Relaxed structures: Cmcm CaPtO3(010) on P42/mnm SnO2(100)

2 cells of CaPtO3(010) on 3 of SnO2(100), with [100] along [001]; the film is strained by +2.0% and −3.1% in the plane and +0.9% along its normal. The learned potential PET-MAD placed the film on the substrate, for up to three pairs of terminations. DFT then relaxed up to 6 Å on each side of the interface, with the rest of the substrate held and the rest of the film rigid, and the same atoms of each slab alone.

The interface (20 Ca, 108 O, 20 Pt and 24 Sn atoms), relaxed in r2SCAN+rVV10:
172
Lattice="3.2048 0 0 0 14.2559 0 0 0 60.48" pbc="T T F"
O 3.204 1.725 7.193
O 3.204 6.477 7.193
O 3.204 11.229 7.193
Sn 1.601 2.321 8.228
Sn 1.601 7.073 8.228
Sn 1.601 11.825 8.228
O 0 3.425 9.087
O 0 8.177 9.087
O 0 12.929 9.087
O 1.601 0.973 9.745
O 1.601 5.725 9.745
O 1.601 10.477 9.745
Sn 3.203 0.005 10.629
Sn 3.203 4.757 10.629
Sn 3.203 9.509 10.629
O 1.601 3.822 11.537
O 1.601 8.574 11.537
O 1.601 13.326 11.537
O 0 1.451 12.088
O 0 6.203 12.088
O 0 10.955 12.088
Sn 1.602 2.376 13.001
Sn 1.602 7.128 13.001
Sn 1.602 11.88 13.001
O 0 3.299 13.925
O 0 8.052 13.925
O 0 12.803 13.925
O 1.602 0.923 14.454
O 1.602 5.676 14.454
O 1.602 10.427 14.454
Sn 0 0 15.377
Sn 0 4.752 15.377
Sn 0 9.504 15.377
O 1.602 3.828 16.301
O 1.602 8.58 16.301
O 1.602 13.332 16.301
O 0 1.452 16.83
O 0 6.204 16.83
O 0 10.956 16.83
Sn 1.602 2.376 17.753
Sn 1.602 7.128 17.753
Sn 1.602 11.88 17.753
O 0 3.299 18.677
O 0 8.052 18.677
O 0 12.803 18.677
O 1.602 0.923 19.206
O 1.602 5.676 19.206
O 1.602 10.427 19.206
Sn 0 0 20.129
Sn 0 4.752 20.129
Sn 0 9.504 20.129
O 1.602 8.599 21.043
O 1.602 3.856 21.07
O 1.602 13.344 21.096
O 0 1.496 21.527
O 0 6.234 21.498
O 0 10.966 21.619
Sn 1.602 7.098 22.433
Sn 1.602 2.374 22.477
Sn 1.602 11.882 22.563
O 0 8.027 23.346
O 0 3.266 23.458
O 0 12.758 23.573
O 1.602 0.884 23.847
O 1.601 5.69 23.865
O 1.602 10.404 24.008
Sn 3.204 9.37 24.822
Sn 3.204 0.09 24.901
Sn 3.204 4.719 24.882
O 1.602 8.434 25.837
O 1.602 4.411 26.027
O 1.602 13.846 26.13
O 3.204 1.798 26.18
O 0 10.515 26.571
Pt 1.602 1.335 27.338
Pt 1.602 9.688 27.497
O 1.601 2.982 28.381
O 3.204 0.773 28.53
O 0 8.729 28.505
O 1.602 11.22 28.762
Ca 3.204 3.11 29.792
Ca 1.601 7.21 29.784
Ca 1.601 13.855 29.754
Ca 3.204 10.533 30.045
O 1.601 4.801 31.006
O 1.602 1.827 31.108
O 1.601 9.043 31.127
O 1.6 11.924 31.187
O 3.204 6.905 31.361
O 3.204 14.007 31.437
Pt 3.204 1.529 32.34
Pt 3.203 5.105 32.288
Pt 3.204 8.672 32.347
Pt 3.203 12.265 32.381
O 3.203 3.327 33.217
O 3.203 10.454 33.217
O 1.602 1.223 33.595
O 1.6 5.431 33.597
O 1.602 8.351 33.595
O 1.6 12.559 33.597
Ca 1.6 3.326 34.834
Ca 3.203 6.891 34.812
Ca 1.6 10.454 34.834
Ca 3.203 14.019 34.812
O 3.202 4.786 36.049
O 3.202 11.914 36.049
O 3.204 1.868 36.051
O 3.204 8.996 36.051
O 1.6 6.891 36.427
O 1.6 14.018 36.427
Pt 1.602 1.545 37.305
Pt 1.6 5.109 37.306
Pt 1.602 8.673 37.305
Pt 1.6 12.236 37.306
O 1.6 3.327 38.184
O 1.6 10.454 38.184
O 3.204 1.223 38.561
O 3.203 5.431 38.563
O 3.204 8.351 38.561
O 3.203 12.559 38.563
Ca 3.203 3.326 39.8
Ca 1.6 6.891 39.778
Ca 3.203 10.454 39.8
Ca 1.6 14.019 39.778
O 1.602 1.868 41.017
O 1.6 4.786 41.015
O 1.602 8.996 41.017
O 1.6 11.914 41.015
O 3.202 6.891 41.393
O 3.202 14.018 41.393
Pt 0 1.545 42.271
Pt 3.202 5.109 42.273
Pt 0 8.673 42.271
Pt 3.202 12.236 42.273
O 3.203 3.327 43.15
O 3.203 10.454 43.15
O 1.602 1.223 43.527
O 1.6 5.431 43.529
O 1.602 8.351 43.527
O 1.6 12.559 43.529
Ca 3.203 6.891 44.744
Ca 3.203 14.019 44.744
Ca 1.6 3.326 44.766
Ca 1.6 10.454 44.766
O 3.204 1.868 45.983
O 3.202 4.786 45.981
O 3.204 8.996 45.983
O 3.202 11.914 45.981
O 1.6 6.891 46.36
O 1.6 14.018 46.36
Pt 1.6 5.112 47.214
Pt 1.6 12.24 47.214
Pt 1.602 1.544 47.251
Pt 1.602 8.672 47.251
O 1.597 3.331 48.119
O 1.597 10.459 48.119
O 3.203 5.46 48.443
O 3.203 12.588 48.443
O 0 1.25 48.537
O 0 8.378 48.537
Ca 3.2 3.47 49.682
Ca 1.603 6.798 49.697
Ca 3.2 10.598 49.682
Ca 1.603 13.926 49.697
O 1.596 4.68 50.92
O 1.596 11.808 50.92
O 0.002 6.986 51.196
O 0.002 14.114 51.196
Pt 3.193 5.289 52.169
Pt 3.193 12.417 52.169
O 1.593 5.469 53.296
O 1.593 12.597 53.296

The strained slab of Cmcm CaPtO3(010) alone (20 Ca, 60 O and 20 Pt atoms), relaxed in r2SCAN+rVV10:
100
Lattice="3.2048 0 0 0 14.2559 0 0 0 40.32" pbc="T T F"
O 3.202 1.908 6.652
O 3.202 9.036 6.652
Pt 1.599 1.682 7.784
Pt 1.599 8.809 7.784
O 1.601 3.356 8.775
O 1.601 10.484 8.774
O 3.202 1.104 9.056
O 3.202 8.232 9.056
Ca 3.203 3.223 10.239
Ca 1.6 7.043 10.23
Ca 3.204 10.351 10.239
Ca 1.6 14.171 10.23
O 1.599 4.796 11.417
O 1.599 11.924 11.417
O 1.601 1.887 11.513
O 1.601 9.015 11.513
O 3.203 6.883 11.826
O 3.202 14.011 11.826
Pt 3.203 1.535 12.733
Pt 3.202 5.1 12.697
Pt 3.203 8.663 12.733
Pt 3.202 12.228 12.697
O 3.202 3.314 13.59
O 3.202 10.442 13.59
O 1.601 1.21 13.967
O 1.599 5.418 13.969
O 1.601 8.338 13.967
O 1.599 12.546 13.969
Ca 1.599 3.314 15.206
Ca 3.202 6.879 15.184
Ca 1.599 10.442 15.206
Ca 3.202 14.007 15.184
O 3.203 1.856 16.423
O 3.201 4.774 16.421
O 3.203 8.984 16.423
O 3.201 11.902 16.421
O 1.599 6.878 16.8
O 1.599 14.006 16.8
Pt 1.601 1.533 17.678
Pt 1.599 5.096 17.679
Pt 1.601 8.66 17.678
Pt 1.599 12.224 17.679
O 1.599 3.314 18.556
O 1.599 10.442 18.556
O 3.203 1.21 18.933
O 3.201 5.418 18.935
O 3.203 8.338 18.933
O 3.201 12.546 18.935
Ca 1.599 6.879 20.15
Ca 1.599 14.007 20.15
Ca 3.202 3.314 20.172
Ca 3.202 10.442 20.172
O 1.601 1.856 21.39
O 1.599 4.774 21.387
O 1.601 8.984 21.39
O 1.599 11.902 21.387
O 3.201 6.878 21.766
O 3.201 14.006 21.766
Pt 3.204 1.533 22.644
Pt 3.201 5.096 22.645
Pt 3.204 8.66 22.644
Pt 3.201 12.224 22.645
O 3.202 3.314 23.522
O 3.202 10.442 23.522
O 1.601 1.21 23.9
O 1.599 5.418 23.901
O 1.601 8.338 23.9
O 1.599 12.546 23.901
Ca 1.599 3.314 25.138
Ca 3.202 6.879 25.116
Ca 1.599 10.442 25.138
Ca 3.202 14.007 25.116
O 3.203 1.856 26.356
O 3.201 4.774 26.354
O 3.203 8.984 26.356
O 3.201 11.902 26.354
O 1.599 6.878 26.732
O 1.599 14.006 26.732
Pt 1.601 1.532 27.623
Pt 1.599 5.1 27.586
Pt 1.601 8.66 27.623
Pt 1.599 12.228 27.586
O 1.596 3.319 28.491
O 1.596 10.447 28.491
O 3.202 5.448 28.815
O 3.202 12.575 28.815
O 3.204 1.238 28.909
O 3.204 8.366 28.909
Ca 3.199 3.458 30.055
Ca 1.602 6.786 30.07
Ca 3.199 10.586 30.055
Ca 1.602 13.914 30.07
O 1.595 4.668 31.292
O 1.595 11.796 31.292
O 0.001 6.974 31.568
O 0.001 14.101 31.568
Pt 3.192 5.277 32.541
Pt 3.192 12.405 32.541
O 1.592 5.457 33.669
O 1.592 12.585 33.669

The interface (20 Ca, 108 O, 20 Pt and 24 Sn atoms), relaxed in r2SCAN+rVV10:
172
Lattice="3.2048 0 0 0 14.2559 0 0 0 60.48" pbc="T T F"
O 3.204 1.725 7.716
O 3.204 6.477 7.716
O 3.204 11.229 7.716
Sn 1.601 2.321 8.75
Sn 1.601 7.073 8.75
Sn 1.601 11.825 8.75
O 0 3.425 9.609
O 0 8.177 9.609
O 0 12.929 9.609
O 1.601 0.973 10.267
O 1.601 5.725 10.267
O 1.601 10.477 10.267
Sn 3.203 0.005 11.152
Sn 3.203 4.757 11.152
Sn 3.203 9.509 11.152
O 1.601 3.822 12.059
O 1.601 8.574 12.059
O 1.601 13.326 12.059
O 0 1.451 12.611
O 0 6.203 12.611
O 0 10.955 12.611
Sn 1.602 2.376 13.524
Sn 1.602 7.128 13.524
Sn 1.602 11.88 13.524
O 0 3.299 14.447
O 0 8.052 14.447
O 0 12.803 14.447
O 1.602 0.923 14.976
O 1.602 5.676 14.976
O 1.602 10.427 14.976
Sn 0 0 15.9
Sn 0 4.752 15.9
Sn 0 9.504 15.9
O 1.602 3.828 16.823
O 1.602 8.58 16.823
O 1.602 13.332 16.823
O 0 1.452 17.352
O 0 6.204 17.352
O 0 10.956 17.352
Sn 1.602 2.376 18.276
Sn 1.602 7.128 18.276
Sn 1.602 11.88 18.276
O 0 3.299 19.199
O 0 8.052 19.199
O 0 12.803 19.199
O 1.602 0.923 19.728
O 1.602 5.676 19.728
O 1.602 10.427 19.728
Sn 0 0 20.651
Sn 0 4.752 20.651
Sn 0 9.504 20.651
O 1.603 3.846 21.63
O 1.603 8.618 21.565
O 1.603 13.329 21.613
O 0.001 6.252 22.019
O 0.002 1.448 22.168
O 0.001 10.916 22.165
Sn 1.604 7.148 22.933
Sn 1.605 2.385 23.07
Sn 1.604 11.84 23.073
O 0.002 8.036 23.901
O 0.002 12.799 23.999
O 0.003 3.265 24.119
O 1.606 5.667 24.3
O 1.606 1.011 24.631
O 1.604 10.502 24.674
Sn 0.004 4.875 25.346
Sn 0.005 14.21 25.428
Sn 0.002 9.321 25.465
O 1.604 8.55 26.408
O 1.609 13.541 26.606
O 1.609 4.853 26.695
Ca 0.016 5.789 28.453
Ca 0.015 12.982 28.451
O 0.016 0.799 29.523
O 0.017 3.723 29.547
O 0.017 7.903 29.517
O 0.017 10.877 29.483
O 1.619 5.819 29.909
O 1.617 12.962 29.903
Pt 1.619 0.511 30.731
Pt 1.62 4.014 30.743
Pt 1.619 7.632 30.721
Pt 1.619 11.147 30.706
O 1.62 2.261 31.605
O 1.62 9.391 31.574
O 0.017 0.155 31.985
O 0.017 4.372 31.995
O 0.017 7.284 31.98
O 0.017 11.493 31.966
Ca 0.018 2.262 33.221
Ca 1.62 5.83 33.166
Ca 0.018 9.392 33.2
Ca 1.62 12.952 33.16
O 1.619 0.804 34.418
O 1.621 3.722 34.42
O 1.619 7.932 34.418
O 1.621 10.85 34.42
O 0.017 5.828 34.796
O 0.017 12.956 34.796
Pt 0.017 0.482 35.676
Pt 0.019 4.045 35.674
Pt 0.017 7.61 35.676
Pt 0.019 11.173 35.674
O 0.017 2.264 36.553
O 0.017 9.392 36.553
O 1.619 0.16 36.932
O 1.621 4.368 36.93
O 1.619 7.287 36.932
O 1.621 11.496 36.93
Ca 0.017 5.827 38.147
Ca 0.017 12.955 38.147
Ca 1.62 2.264 38.169
Ca 1.62 9.392 38.169
O 0.017 0.804 39.384
O 0.019 3.722 39.386
O 0.017 7.932 39.384
O 0.019 10.85 39.386
O 1.619 5.828 39.763
O 1.619 12.956 39.763
Pt 1.619 0.482 40.642
Pt 1.622 4.045 40.64
Pt 1.619 7.61 40.642
Pt 1.622 11.173 40.64
O 1.619 2.264 41.519
O 1.619 9.392 41.519
O 0.017 0.16 41.898
O 0.019 4.368 41.896
O 0.017 7.287 41.898
O 0.019 11.496 41.896
Ca 0.017 2.264 43.135
Ca 1.619 5.827 43.113
Ca 0.017 9.392 43.135
Ca 1.619 12.955 43.113
O 1.619 0.804 44.35
O 1.621 3.722 44.352
O 1.619 7.932 44.35
O 1.621 10.85 44.352
O 0.017 5.828 44.729
O 0.017 12.956 44.729
Pt 0.017 0.482 45.608
Pt 0.019 4.045 45.607
Pt 0.017 7.61 45.608
Pt 0.019 11.173 45.607
O 0.017 2.264 46.485
O 0.017 9.392 46.485
O 1.619 0.16 46.864
O 1.621 4.368 46.863
O 1.619 7.287 46.864
O 1.621 11.496 46.863
Ca 1.62 2.263 48.113
Ca 0.018 5.827 48.072
Ca 1.62 9.391 48.113
Ca 0.018 12.955 48.072
O 0.019 0.784 49.316
O 0.02 3.744 49.318
O 0.019 7.912 49.316
O 0.02 10.871 49.318
O 1.62 5.828 49.701
O 1.62 12.956 49.701
Pt 1.621 0.44 50.578
Pt 1.623 4.088 50.578
Pt 1.621 7.568 50.578
Pt 1.623 11.216 50.578
O 1.615 2.263 51.395
O 1.615 9.391 51.395
O 0.018 0.185 51.827
O 0.02 4.344 51.827
O 0.018 7.313 51.827
O 0.02 11.472 51.827
Ca 0.012 2.265 52.738
Ca 0.012 9.393 52.738

The strained slab of Cmcm CaPtO3(010) alone (20 Ca, 60 O and 20 Pt atoms), relaxed in r2SCAN+rVV10:
100
Lattice="3.2048 0 0 0 14.2559 0 0 0 38.4" pbc="T T F"
Ca 0.023 5.836 7.129
Ca 0.023 12.964 7.129
O 0.023 0.793 8.023
O 0.024 3.75 8.023
O 0.023 7.921 8.023
O 0.024 10.878 8.023
O 1.626 5.836 8.461
O 1.626 12.964 8.461
Pt 1.626 0.532 9.273
Pt 1.626 4.011 9.274
Pt 1.626 7.66 9.273
Pt 1.626 11.139 9.274
O 1.626 2.272 10.156
O 1.626 9.4 10.156
O 0.023 0.183 10.531
O 0.024 4.36 10.531
O 0.023 7.311 10.531
O 0.024 11.488 10.531
Ca 1.625 5.836 11.726
Ca 1.625 12.964 11.726
Ca 0.024 2.272 11.784
Ca 0.024 9.399 11.784
O 1.625 0.812 12.977
O 1.627 3.73 12.979
O 1.625 7.94 12.977
O 1.627 10.858 12.979
O 0.023 5.836 13.355
O 0.023 12.964 13.355
Pt 0.023 0.49 14.235
Pt 0.025 4.054 14.233
Pt 0.023 7.618 14.235
Pt 0.025 11.182 14.233
O 0.023 2.272 15.112
O 0.023 9.4 15.112
O 1.625 0.168 15.491
O 1.627 4.376 15.489
O 1.625 7.296 15.491
O 1.627 11.504 15.489
Ca 1.625 2.272 16.728
Ca 0.023 5.836 16.706
Ca 1.625 9.4 16.728
Ca 0.023 12.964 16.706
O 0.023 0.812 17.943
O 0.024 3.73 17.945
O 0.023 7.94 17.943
O 0.024 10.858 17.945
O 1.625 5.836 18.322
O 1.625 12.964 18.322
Pt 1.625 0.49 19.201
Pt 1.627 4.054 19.2
Pt 1.625 7.618 19.201
Pt 1.627 11.182 19.2
O 1.625 2.272 20.078
O 1.625 9.4 20.078
O 0.023 0.168 20.457
O 0.025 4.376 20.455
O 0.023 7.296 20.457
O 0.025 11.504 20.455
Ca 0.023 2.272 21.694
Ca 1.625 5.836 21.672
Ca 0.023 9.4 21.694
Ca 1.625 12.964 21.672
O 1.625 0.812 22.909
O 1.627 3.73 22.912
O 1.625 7.94 22.909
O 1.627 10.858 22.912
O 0.023 5.836 23.288
O 0.023 12.964 23.288
Pt 0.023 0.49 24.167
Pt 0.025 4.054 24.166
Pt 0.023 7.618 24.167
Pt 0.025 11.182 24.166
O 0.023 2.272 25.044
O 0.023 9.4 25.044
O 1.625 0.168 25.423
O 1.627 4.376 25.422
O 1.625 7.296 25.423
O 1.627 11.504 25.422
Ca 0.024 5.836 26.631
Ca 0.024 12.964 26.631
Ca 1.625 2.272 26.672
Ca 1.625 9.4 26.672
O 0.024 0.792 27.875
O 0.026 3.752 27.877
O 0.024 7.92 27.875
O 0.026 10.88 27.877
O 1.625 5.836 28.26
O 1.625 12.964 28.26
Pt 1.626 0.448 29.137
Pt 1.629 4.096 29.137
Pt 1.626 7.576 29.137
Pt 1.629 11.225 29.137
O 1.621 2.271 29.954
O 1.621 9.399 29.954
O 0.024 0.193 30.386
O 0.026 4.352 30.386
O 0.024 7.321 30.386
O 0.026 11.48 30.386
Ca 0.018 2.274 31.297
Ca 0.018 9.402 31.297

The interface (20 Ca, 108 O, 20 Pt and 24 Sn atoms), relaxed in r2SCAN+rVV10:
172
Lattice="3.2048 0 0 0 14.2559 0 0 0 60.48" pbc="T T F"
O 3.204 1.725 7.783
O 3.204 6.477 7.783
O 3.204 11.229 7.783
Sn 1.601 2.321 8.818
Sn 1.601 7.073 8.818
Sn 1.601 11.825 8.818
O 0 3.425 9.677
O 0 8.177 9.677
O 0 12.929 9.677
O 1.601 0.973 10.335
O 1.601 5.725 10.335
O 1.601 10.477 10.335
Sn 3.203 0.005 11.219
Sn 3.203 4.757 11.219
Sn 3.203 9.509 11.219
O 1.601 3.822 12.127
O 1.601 8.574 12.127
O 1.601 13.326 12.127
O 0 1.451 12.678
O 0 6.203 12.678
O 0 10.955 12.678
Sn 1.602 2.376 13.591
Sn 1.602 7.128 13.591
Sn 1.602 11.88 13.591
O 0 3.299 14.515
O 0 8.052 14.515
O 0 12.803 14.515
O 1.602 0.923 15.044
O 1.602 5.676 15.044
O 1.602 10.427 15.044
Sn 0 0 15.967
Sn 0 4.752 15.967
Sn 0 9.504 15.967
O 1.602 3.828 16.891
O 1.602 8.58 16.891
O 1.602 13.332 16.891
O 0 1.452 17.42
O 0 6.204 17.42
O 0 10.956 17.42
Sn 1.602 2.376 18.343
Sn 1.602 7.128 18.343
Sn 1.602 11.88 18.343
O 0 3.299 19.267
O 0 8.052 19.267
O 0 12.803 19.267
O 1.602 0.923 19.796
O 1.602 5.676 19.796
O 1.602 10.427 19.796
Sn 0 0 20.719
Sn 0 4.752 20.719
Sn 0 9.504 20.719
O 1.602 3.847 21.623
O 1.602 8.576 21.664
O 1.602 13.337 21.686
O 0 1.468 22.134
O 0 6.169 22.222
O 0 10.932 22.24
Sn 1.602 2.4 23.025
Sn 1.602 7.104 23.122
Sn 1.602 11.872 23.132
O 3.204 3.324 23.958
O 3.204 8.079 24.026
O 3.204 12.791 24.126
O 1.602 0.999 24.484
O 1.602 5.787 24.716
O 1.602 10.535 24.733
Sn 3.204 0.069 25.427
Sn 3.204 4.612 25.515
Sn 3.204 9.433 25.511
O 1.602 3.899 26.49
O 1.602 8.714 26.59
O 1.601 14.033 26.684
Ca 1.595 7.915 28.738
Ca 1.595 0.708 28.776
O 3.196 2.148 29.648
O 3.196 6.459 29.605
O 3.197 9.299 29.659
O 3.197 13.573 29.689
O 1.593 4.301 29.976
O 1.594 11.436 30.022
Pt 1.594 6.025 30.843
Pt 1.594 2.587 30.87
Pt 1.594 9.711 30.887
Pt 1.594 13.154 30.905
O 1.594 0.749 31.723
O 1.594 7.861 31.701
O 3.196 2.905 32.12
O 3.196 5.712 32.094
O 3.197 10.017 32.137
O 3.196 12.841 32.154
Ca 3.197 0.745 33.333
Ca 1.594 4.306 33.345
Ca 3.197 7.863 33.32
Ca 1.594 11.431 33.36
O 1.595 2.199 34.577
O 1.593 6.409 34.574
O 1.595 9.327 34.577
O 1.593 13.537 34.574
O 3.196 4.305 34.953
O 3.196 11.433 34.953
Pt 3.198 2.523 35.831
Pt 3.196 6.087 35.832
Pt 3.198 9.651 35.831
Pt 3.196 13.215 35.832
O 3.196 0.741 36.709
O 3.196 7.869 36.709
O 1.595 2.845 37.087
O 1.594 5.765 37.088
O 1.595 9.973 37.087
O 1.594 12.893 37.088
Ca 1.594 0.741 38.325
Ca 3.196 4.305 38.303
Ca 1.594 7.869 38.325
Ca 3.196 11.433 38.303
O 3.198 2.199 39.543
O 3.196 6.409 39.541
O 3.198 9.327 39.543
O 3.196 13.537 39.541
O 1.593 4.305 39.919
O 1.593 11.433 39.919
Pt 1.596 2.523 40.797
Pt 1.593 6.087 40.798
Pt 1.596 9.651 40.797
Pt 1.593 13.215 40.798
O 1.594 0.741 41.675
O 1.594 7.869 41.675
O 3.198 2.845 42.053
O 3.196 5.765 42.055
O 3.198 9.973 42.053
O 3.196 12.893 42.055
Ca 3.196 0.741 43.292
Ca 1.594 4.305 43.269
Ca 3.196 7.869 43.292
Ca 1.594 11.433 43.269
O 1.595 2.199 44.509
O 1.593 6.409 44.507
O 1.595 9.327 44.509
O 1.593 13.537 44.507
O 3.196 4.305 44.885
O 3.196 11.433 44.885
Pt 3.198 2.523 45.763
Pt 3.196 6.087 45.764
Pt 3.198 9.651 45.763
Pt 3.196 13.215 45.764
O 3.196 0.741 46.641
O 3.196 7.869 46.641
O 1.595 2.845 47.019
O 1.594 5.765 47.021
O 1.595 9.973 47.019
O 1.594 12.893 47.021
Ca 1.594 0.741 48.214
Ca 1.594 7.869 48.214
Ca 3.197 4.304 48.272
Ca 3.197 11.432 48.272
O 3.197 2.145 49.495
O 3.197 6.465 49.495
O 3.197 9.273 49.495
O 3.197 13.593 49.495
O 1.594 4.306 49.894
O 1.594 11.434 49.894
Pt 1.595 2.449 50.725
Pt 1.596 6.163 50.726
Pt 1.595 9.577 50.725
Pt 1.596 13.291 50.726
O 1.586 0.742 51.615
O 1.586 7.87 51.615
O 3.198 2.882 51.977
O 3.198 5.733 51.98
O 3.198 10.01 51.977
O 3.198 12.861 51.98
Ca 1.6 4.309 52.687
Ca 1.6 11.437 52.687

The strained slab of Cmcm CaPtO3(010) alone (20 Ca, 60 O and 20 Pt atoms), relaxed in r2SCAN+rVV10:
100
Lattice="3.2048 0 0 0 14.2559 0 0 0 38.4" pbc="T T F"
Ca 1.592 0.728 7.344
Ca 1.592 7.855 7.345
O 3.194 2.156 8.023
O 3.194 6.426 8.022
O 3.194 9.285 8.023
O 3.194 13.554 8.022
O 1.591 4.291 8.349
O 1.591 11.419 8.348
Pt 1.592 2.599 9.277
Pt 1.592 5.984 9.277
Pt 1.592 9.727 9.278
Pt 1.592 13.112 9.277
O 1.593 0.727 10.126
O 1.593 7.855 10.126
O 3.194 2.895 10.515
O 3.194 5.686 10.515
O 3.194 10.023 10.515
O 3.194 12.814 10.515
Ca 3.195 0.727 11.721
Ca 3.195 7.855 11.721
Ca 1.591 4.291 11.773
Ca 1.591 11.419 11.773
O 1.593 2.186 12.979
O 1.591 6.396 12.977
O 1.593 9.314 12.979
O 1.591 13.524 12.977
O 3.194 4.291 13.355
O 3.194 11.419 13.355
Pt 3.196 2.509 14.233
Pt 3.194 6.073 14.235
Pt 3.196 9.637 14.233
Pt 3.194 13.201 14.235
O 3.194 0.728 15.112
O 3.194 7.855 15.112
O 1.593 2.831 15.489
O 1.591 5.751 15.491
O 1.593 9.959 15.489
O 1.591 12.879 15.491
Ca 1.592 0.728 16.728
Ca 3.194 4.291 16.706
Ca 1.592 7.855 16.728
Ca 3.194 11.419 16.706
O 3.196 2.186 17.945
O 3.194 6.396 17.943
O 3.196 9.314 17.945
O 3.194 13.524 17.943
O 1.591 4.291 18.322
O 1.591 11.419 18.322
Pt 1.593 2.509 19.2
Pt 1.591 6.073 19.201
Pt 1.593 9.637 19.2
Pt 1.591 13.201 19.201
O 1.591 0.728 20.078
O 1.591 7.855 20.078
O 3.196 2.831 20.456
O 3.194 5.751 20.457
O 3.196 9.959 20.456
O 3.194 12.879 20.457
Ca 3.194 0.728 21.694
Ca 1.591 4.291 21.672
Ca 3.194 7.855 21.694
Ca 1.591 11.419 21.672
O 1.593 2.186 22.912
O 1.591 6.396 22.91
O 1.593 9.314 22.912
O 1.591 13.524 22.91
O 3.194 4.291 23.288
O 3.194 11.419 23.288
Pt 3.196 2.509 24.166
Pt 3.194 6.073 24.167
Pt 3.196 9.637 24.166
Pt 3.194 13.201 24.167
O 3.194 0.728 25.044
O 3.194 7.855 25.044
O 1.593 2.831 25.422
O 1.591 5.751 25.424
O 1.593 9.959 25.422
O 1.591 12.879 25.424
Ca 1.592 0.728 26.617
Ca 1.592 7.856 26.617
Ca 3.195 4.291 26.675
Ca 3.195 11.418 26.675
O 3.195 2.132 27.898
O 3.195 6.451 27.898
O 3.195 9.26 27.898
O 3.195 13.579 27.898
O 1.592 4.292 28.297
O 1.592 11.42 28.297
Pt 1.593 2.435 29.128
Pt 1.593 6.15 29.128
Pt 1.593 9.563 29.128
Pt 1.593 13.278 29.128
O 1.584 0.728 30.018
O 1.584 7.856 30.018
O 3.196 2.869 30.379
O 3.196 5.72 30.383
O 3.196 9.997 30.379
O 3.196 12.848 30.383
Ca 1.598 4.296 31.09
Ca 1.598 11.424 31.09
